Relaxed structures from a DFT study of the aqueous cleavage of the Si-N bond of Si(NH2)3-NHSiH3 (a cluster model of silicon nitride) by HF with H3O⁺; 3 further explicit waters, its parts already together

They can include metastable forms and fragments. Learned potentials proposed many of the starting structures.

The reactants' complex (1 F, 20 H, 4 N, 4 O and 2 Si atoms, charge +1, singlet), relaxed in B3LYP-D4 in a continuum of water:
31
pbc="F F F"
N -0.494 0.062 -1.194
Si -0.073 1.264 0.08
N 0.916 2.386 -0.664
N 0.73 0.184 1.295
N -1.401 1.926 0.874
Si -2.391 3.304 0.446
F -1.488 -2.156 -0.265
O 2.44 -1.649 0.028
O 1.987 -0.505 -2.409
O 0.64 -3.633 -0.106
O -1.238 -1.544 2.238
H -0.924 -0.854 -0.817
H 0.355 -0.205 -1.757
H 1.52 2.153 -1.45
H 1.172 3.267 -0.225
H 1.452 -0.456 0.871
H 1.202 0.72 2.034
H -1.71 1.426 1.713
H -2.029 4.505 1.239
H -3.81 2.968 0.707
H -2.177 3.586 -0.991
H 0.025 -0.446 1.772
H 1.847 -2.451 -0.009
H 3.275 -1.942 0.423
H -1.173 0.452 -1.86
H 2.317 -0.977 -1.607
H 2.015 -1.159 -3.123
H 0.706 -4.181 -0.902
H -0.205 -3.111 -0.209
H -1.453 -1.835 1.307
H -2.033 -1.096 2.563

The products' complex (1 F, 20 H, 4 N, 4 O and 2 Si atoms, charge +1, singlet), relaxed in B3LYP-D4 in a continuum of water:
31
pbc="F F F"
N 0.65 -0.833 -0.174
Si -1.265 -1.068 0.026
N -0.969 -0.845 1.958
N -1.414 -1.422 -1.883
N 1.6 1.648 1.202
Si 2.54 1.312 2.624
F -0.96 -2.731 0.263
O -1.406 0.637 -0.224
O -0.058 2.181 -1.981
O -2.96 -1.242 0.254
O 0.936 -0.088 -3.118
H 0.998 0.024 0.311
H 0.956 -0.741 -1.15
H -0.972 0.143 2.23
H -1.726 -1.294 2.481
H -2.289 -1.025 -2.237
H -0.655 -1.023 -2.46
H 0.645 0.816 -2.839
H 2.989 2.512 3.384
H 1.708 0.481 3.528
H 3.744 0.558 2.2
H -0.096 -1.248 2.314
H 2.081 2.127 0.439
H 1.166 -1.629 0.212
H -2.323 0.945 -0.196
H 0.607 2.687 -1.49
H -0.542 1.65 -1.294
H -1.448 -2.426 -2.083
H -3.243 -2.147 0.44
H 0.697 2.103 1.346
H 1.007 -0.062 -4.083

An intermediate (1 F, 20 H, 4 N, 4 O and 2 Si atoms, charge +1, singlet), relaxed in B3LYP-D4 in a continuum of water:
31
pbc="F F F"
N 1.255 -1.906 -0.429
Si 1.285 -0.258 0.09
N -0.09 0.196 1.278
N 0.015 0.195 -1.345
N 2.307 1.049 -0.35
Si 3.759 1.55 0.458
F 2.257 -0.645 1.437
O -3.698 0.929 0.033
O -1.114 -3.089 0.642
O -1.433 2.436 0.164
O -2.458 -1.32 -0.929
H 2.002 -2.51 -0.089
H 1.032 -2.139 -1.395
H -0.817 -0.53 1.322
H 0.263 0.309 2.234
H -0.848 -0.38 -1.327
H -0.295 1.173 -1.296
H 2.07 1.601 -1.173
H 4.804 0.495 0.481
H 4.288 2.712 -0.302
H 3.517 1.98 1.859
H -1.565 3.236 0.693
H -4.374 1.185 -0.613
H -3.315 0.085 -0.314
H 0.435 0.067 -2.272
H -0.234 -2.73 0.355
H -2.082 -1.999 -0.313
H -1.144 -2.956 1.601
H -2.322 2.001 0.107
H -2.925 -1.818 -1.617
H -0.575 1.082 1.011

An intermediate (1 F, 20 H, 4 N, 4 O and 2 Si atoms, charge +1, singlet), relaxed in B3LYP-D4 in a continuum of water:
31
pbc="F F F"
N 1.408 0.02 0.616
Si -0.405 0.753 0.361
N -2.075 1.711 -0.046
N 0.462 1.899 -1.027
N -1.116 -0.164 1.701
Si -1.221 0.287 3.348
F 0.011 2.028 1.426
O -0.79 -0.446 -0.809
O 0.037 -2.989 -0.37
O 0.909 -0.232 -3.034
O 2.305 -2.143 -1.675
H 1.343 -0.804 1.22
H 1.874 -0.293 -0.242
H -2.154 2.604 0.451
H -2.862 1.134 0.264
H 1.32 2.329 -0.668
H -0.121 2.682 -1.338
H -1.522 -1.066 1.46
H -1.908 -0.81 4.086
H 0.102 0.499 4.001
H -2.002 1.535 3.584
H -2.235 1.904 -1.039
H -0.354 -0.378 -1.683
H 2.043 0.673 1.086
H -0.347 -2.077 -0.456
H 0.153 -3.124 0.583
H 1.558 -2.572 -1.187
H 0.722 1.374 -1.876
H 0.637 -0.512 -3.92
H 2.76 -2.859 -2.142
H 1.472 -0.963 -2.674

An intermediate (1 F, 20 H, 4 N, 4 O and 2 Si atoms, charge +1, singlet), relaxed in B3LYP-D4 in a continuum of water:
31
pbc="F F F"
N -0.25 -1.353 2.384
Si 0.299 -0.67 0.621
N -0.479 0.928 0.882
N 0.63 -0.278 -1.273
N 1.92 -0.207 1.148
Si 3.325 -1.187 1.22
F 0.784 -2.274 0.28
O -1.446 -1.333 0.023
O -3.036 0.198 -1.29
O 0.001 2.88 -0.964
O -1.486 1.711 -2.897
H -1.252 -1.555 2.445
H 0.242 -2.218 2.628
H -2.515 0.76 -1.927
H -1.499 0.923 0.927
H 1.087 -1.064 -1.743
H 1.264 0.522 -1.356
H 2.064 0.775 1.377
H 3.75 -1.732 -0.101
H 3.174 -2.361 2.124
H 4.445 -0.357 1.74
H -0.163 1.37 1.747
H -0.167 2.177 -0.251
H -0.036 -0.675 3.12
H -3.672 -0.294 -1.833
H -0.364 3.702 -0.605
H -2.084 -0.741 -0.517
H -0.955 2.241 -2.243
H -0.204 -0.047 -1.821
H -1.411 -2.2 -0.411
H -1.967 2.36 -3.432

An intermediate (1 F, 20 H, 4 N, 4 O and 2 Si atoms, charge +1, singlet), relaxed in B3LYP-D4 in a continuum of water:
31
pbc="F F F"
N 0.016 -0.694 2.905
Si -0.08 -0.85 0.949
N 0.852 0.831 0.837
N -1.778 0.101 1.059
N -0.351 -0.917 -0.941
Si 0.797 -1.924 -1.897
F -0.939 -2.287 1.154
O 1.451 -1.604 0.874
O -0.366 1.445 -2.161
O -1.429 2.651 -0.166
O 2.143 1.711 -1.626
H -0.133 0.245 3.295
H 0.936 -1.001 3.239
H 1.565 0.896 1.571
H 0.263 1.667 0.93
H -1.775 1.04 0.602
H -2.52 -0.442 0.606
H -1.291 -1.297 -1.11
H 2.121 -1.279 -1.91
H 0.243 -1.952 -3.272
H 0.834 -3.297 -1.358
H 1.376 0.972 -0.051
H -0.39 0.063 -1.435
H -0.671 -1.306 3.357
H 1.455 -2.545 1.098
H -1.076 2.253 -1.042
H -0.754 1.433 -3.047
H -2.111 0.257 2.016
H -2.224 3.154 -0.392
H 1.189 1.632 -1.973
H 2.651 1.045 -2.11

An intermediate (1 F, 20 H, 4 N, 4 O and 2 Si atoms, charge +1, singlet), relaxed in B3LYP-D4 in a continuum of water:
31
pbc="F F F"
N 0.156 0.544 1.246
Si 0.353 -0.46 -0.232
N -0.165 0.942 -1.508
N -1.55 -0.912 -0.127
N 0.785 -2.105 0.825
Si 0.89 -3.696 -0.028
F 0.432 -1.476 -1.612
O 2.015 -0.019 -0.354
O 2.351 2.781 -0.163
O -2.966 1.662 0.151
O -0.569 3.064 0.681
H -0.546 0.218 1.911
H 1.028 0.637 1.769
H 0.58 1.056 -2.201
H -0.301 1.862 -1.079
H -1.806 -1.489 0.681
H -2.131 -0.054 -0.053
H 1.695 -1.892 1.253
H 2.011 -3.64 -0.982
H -0.414 -3.959 -0.664
H 1.158 -4.718 1.01
H -1.016 0.742 -2.043
H 0.152 -2.183 1.631
H -0.279 2.14 1.002
H 2.469 -0.369 -1.133
H 2.294 1.801 -0.227
H 1.448 3.052 0.084
H -1.872 -1.424 -0.954
H -3.387 1.981 -0.662
H -0.595 3.63 1.467
H -2.22 2.284 0.311

An intermediate (1 F, 20 H, 4 N, 4 O and 2 Si atoms, charge +1, singlet), relaxed in B3LYP-D4 in a continuum of water:
31
pbc="F F F"
N -2.203 1.248 -0.19
Si -0.591 0.205 0.253
N 0.444 1.846 -0.015
N -1.748 -1.298 0.769
N 1 -0.723 0.969
Si 1.34 -0.702 2.741
F -0.832 0.766 1.863
O -0.376 -0.339 -1.262
O 3.131 0.613 -0.506
O -2.35 -1.679 -2.252
O 1.773 -0.274 -2.637
H -2.121 1.651 -1.128
H -3.062 0.688 -0.209
H 1.458 1.678 -0.049
H 0.286 2.556 0.706
H -1.233 -2.136 1.058
H -2.31 -1.593 -0.041
H 1.83 -0.337 0.471
H 0.188 -1.284 3.454
H 2.54 -1.544 2.954
H 1.627 0.689 3.136
H 0.213 2.273 -0.918
H 0.959 -1.69 0.623
H -2.386 2.019 0.46
H -2.959 -1.042 -2.653
H 2.778 0.282 -1.377
H 4.012 0.224 -0.401
H -2.391 -1.082 1.537
H -1.561 -1.122 -1.924
H 1.65 0.387 -3.335
H 0.892 -0.279 -2.097
